Computed properties of SrLaAg2Ga2 (P-3m1)

SrLaAg2Ga2 was derived from SrLaAg2Ge2 (P-3m1; itself a constructed crystal) by replacing Ge by Ga.

We optimised the atoms and lattice with plane-wave r2SCAN, keeping the symmetry. For comparison we relaxed it with the hybrid HSE06.

Computing times, on virtual CPUs of a shared AMD EPYC server
Method | k-points | One run
r2SCAN | 10×10×5 | 62 s on 1 CPU
r2SCAN+SOC | 10×10×5 | 64 s on 2 CPUs
HISS+SOC | 8×8×4 | 3.3 min on 16 CPUs
HSE06 | 8×8×4 | 65 s on 6 CPUs
One run is the wall time to compute the 6-atom cell from scratch, at fixed geometry with those k-points, plus any analysis of its bands, orbitals and charges, which differs between methods.

The plasma energy is the unscreened one, from the bands' slopes on the Fermi surface, which was sampled on a fine grid of its own, and not on the k-mesh. It is not the plasmon's energy, which is shifted by transitions between bands. Among metals that have been measured, Drude fits to optical data mostly come within 10% of such values for simple and noble metals. They are up to about 40% lower for transition metals and their compounds, and lower still for strongly correlated ones. The mean over directions is a root mean square. The product ρλ of resistivity and mean free path follows from the Fermi surface alone, which was sampled on a fine grid of its own, and not on the k-mesh. It assumes one mean free path λ for all electrons, and gives neither ρ nor λ by itself. The smaller it is, the less resistivity a thin film's or wire's surfaces add. As a guide to real films it is rough: among metals that have been measured, fits to resistivity against thickness match it for some, and are larger for most, at times tenfold. The mean over directions is a harmonic one. HSE06 tends to make a metal's bands too wide and its moments too large, so a GGA is often nearer to measurement.

The crystal is trigonal (P-3m1). Its primitive cell in POSCAR format:
SrLaAg2Ga2
1.0
4.685 0 0
-2.3425 4.0574 0
0 0 7.9397
Ga Sr Ag La
2 1 2 1
Direct
0.3333 0.6667 0.7227
0.6667 0.3333 0.2773
0 0 0
0.3333 0.6667 0.2677
0.6667 0.3333 0.7323
0 0 0.5

At 0 K, PBEsol in a DFT program finds an imaginary vibration in a supercell of 108 atoms, which may only come from too few k-points, though HSE06 finds no imaginary vibration at the zone centre.

Formation energy (eV/atom): r2SCAN gives −0.444, HSE06 gives −0.436
Volume per atom (Å³): r2SCAN gives 25.15, HSE06 gives 25.54
Drude plasma energy (mean over directions), in eV: r2SCAN gives 4.00
Resistivity times mean free path, ρλ (mean over directions), in 10⁻¹⁶ Ω m²: r2SCAN gives 13.0

It has no band gap in r2SCAN. It has none in HISS+SOC or HSE06 either.